Relaxed point defects in WMgFe2Sr6O14 (P4)

Each is one defect in a periodic cell, named by the atoms that it adds and removes. Nearby atoms may have rearranged, and its site needn't be the most stable one. Unless it was free, the lattice is the bulk crystal's, which may come from another functional.

One O vacancy (Fe16Mg8O111Sr48W8, net moment 66 μB), relaxed in r2SCAN+U:
191
Lattice="11.0104 0 0 0 11.0104 0 11.0104 11.0104 20.4319" pbc="T T T"
W 11.016 0.01 0.018
O 7.027 1.14 0.02
Mg 8.258 2.753 0.001
O 9.489 4.365 0.02
W 0.01 5.499 0.018
W 5.499 5.495 0.018
O 4.365 7.027 0.02
Mg 2.753 8.258 0.001
O 1.14 9.489 0.02
W 5.495 11.016 0.018
O 9.881 1.539 0.057
O 6.634 3.966 0.057
O 1.539 6.634 0.057
O 7.03 6.629 0.054
O 9.886 7.03 0.054
O 6.629 9.485 0.054
O 3.966 9.881 0.057
O 9.485 9.886 0.054
Mg 2.753 2.753 0.162
O 11.049 5.436 1.936
O 5.436 5.467 1.936
O 11.08 11.049 1.936
O 5.467 11.08 1.936
Sr 5.517 2.746 2.024
Sr 10.999 2.76 2.024
Sr 2.76 5.517 2.024
Sr 8.261 5.499 1.996
Sr 5.499 8.255 1.996
Sr 11.017 8.261 1.996
Sr 2.746 10.999 2.024
Sr 8.255 11.017 1.996
O 2.753 2.753 2.122
O 8.258 2.753 2.1
O 2.753 8.258 2.1
O 8.258 8.258 2.084
W 8.258 2.753 4.014
O 4.256 3.904 4.041
O 9.759 3.913 4.027
O 7.096 4.254 4.008
O 12.612 4.256 4.041
O 3.913 6.756 4.027
O 9.423 6.757 3.995
O 6.757 7.093 3.995
O 12.262 7.096 4.008
W 2.753 8.258 4.014
W 8.258 8.258 3.989
O 4.254 9.419 4.008
O 9.759 9.423 3.995
O 7.093 9.759 3.995
O 12.603 9.759 4.027
O 3.904 12.259 4.041
O 9.419 12.262 4.008
O 6.756 12.603 4.027
O 12.259 12.612 4.041
W 2.753 2.753 4.063
Mg 5.503 5.502 4.126
Mg 11.014 5.503 4.126
Mg 5.502 11.013 4.126
Mg 11.013 11.014 4.126
Sr 8.259 5.513 5.936
Sr 5.513 8.257 5.936
Sr 11.003 8.259 5.936
Sr 8.257 11.003 5.936
Sr 13.762 5.521 5.953
O 8.258 8.258 5.987
O 13.763 8.258 6.007
Sr 13.765 10.995 5.953
Sr 5.521 13.765 5.953
O 8.258 13.763 6.007
Sr 10.995 13.762 5.953
O 13.763 13.763 6.03
O 5.517 5.508 6.17
O 11.008 5.517 6.17
O 5.508 10.998 6.17
O 10.998 11.008 6.17
O 8.259 5.51 8.401
O 13.764 5.51 8.403
O 5.51 8.257 8.401
O 11.006 8.259 8.401
O 8.257 11.006 8.401
O 13.762 11.006 8.403
O 5.51 13.762 8.403
O 11.006 13.764 8.403
Sr 5.51 5.509 8.57
Sr 11.007 5.51 8.57
Sr 8.258 8.258 8.598
Sr 13.763 8.258 8.601
Sr 5.509 11.005 8.57
Sr 11.005 11.007 8.57
Sr 8.258 13.763 8.601
Sr 13.763 13.763 8.606
O 9.567 6.83 10.341
O 15.074 6.83 10.337
O 6.83 6.949 10.341
O 12.332 6.951 10.337
Fe 11.009 8.259 10.34
Fe 16.517 8.257 10.34
O 9.686 9.567 10.341
O 15.194 9.564 10.337
O 6.949 9.686 10.341
O 12.452 9.685 10.337
Fe 8.257 11.009 10.34
Fe 13.763 11.007 10.337
O 9.564 12.332 10.337
O 15.074 12.33 10.334
O 6.83 12.452 10.337
O 12.33 12.452 10.334
Fe 11.007 13.763 10.337
Fe 16.519 13.763 10.337
O 9.685 15.074 10.337
O 15.196 15.074 10.334
O 6.951 15.194 10.337
O 12.452 15.196 10.334
Fe 8.259 16.517 10.34
Fe 13.763 16.519 10.337
Sr 8.258 8.258 12.099
Sr 13.763 8.258 12.097
Sr 11.016 11.017 12.076
Sr 16.509 11.016 12.076
Sr 8.258 13.763 12.097
Sr 13.763 13.763 12.074
Sr 11.017 16.51 12.076
Sr 16.51 16.509 12.076
O 11.008 8.259 12.276
O 16.518 8.257 12.276
O 8.257 11.008 12.276
O 13.763 11.001 12.264
O 11.001 13.763 12.264
O 16.525 13.763 12.264
O 8.259 16.518 12.276
O 13.763 16.525 12.264
O 11.076 11.079 14.524
O 16.447 11.076 14.524
O 13.763 13.763 14.505
O 11.079 16.45 14.524
O 16.45 16.447 14.524
O 8.258 8.258 14.591
O 13.763 8.258 14.588
O 8.258 13.763 14.588
Sr 11.022 8.26 14.762
Sr 16.504 8.255 14.762
Sr 8.255 11.022 14.762
Sr 13.762 11.016 14.758
Sr 11.016 13.764 14.758
Sr 16.51 13.762 14.758
Sr 8.26 16.504 14.762
Sr 13.764 16.51 14.758
Fe 11.013 11.019 16.445
Fe 16.507 11.013 16.445
Fe 13.763 13.763 16.421
Fe 11.019 16.513 16.445
Fe 16.513 16.507 16.445
O 9.623 9.61 16.489
O 15.156 9.634 16.51
O 17.916 9.623 16.489
O 12.38 9.66 16.518
O 9.634 12.371 16.51
O 17.866 12.38 16.518
Fe 19.268 13.763 16.498
O 9.66 15.146 16.518
O 17.892 15.156 16.51
O 9.61 17.903 16.489
O 12.371 17.892 16.51
O 15.146 17.866 16.518
O 17.903 17.916 16.489
Fe 13.763 19.268 16.498
Fe 19.268 19.268 16.493
O 15.06 12.435 16.701
O 12.435 12.466 16.701
O 12.466 15.091 16.701
O 15.091 15.06 16.701
O 19.268 19.268 18.344
Sr 13.759 10.869 18.395
Sr 19.264 10.989 18.371
Sr 10.869 13.767 18.395
Sr 16.657 13.759 18.395
O 19.268 13.763 18.364
Sr 19.273 16.537 18.371
Sr 13.767 16.657 18.395
Sr 10.989 19.273 18.371
O 13.763 19.268 18.364
Sr 16.537 19.264 18.371
O 10.957 10.989 18.524
O 16.537 10.957 18.524
O 16.569 16.537 18.524
O 10.989 16.569 18.524
O 12.563 12.172 20.334
O 15.354 12.563 20.334
O 12.172 14.963 20.334
O 14.963 15.354 20.334
Mg 19.268 19.268 20.421
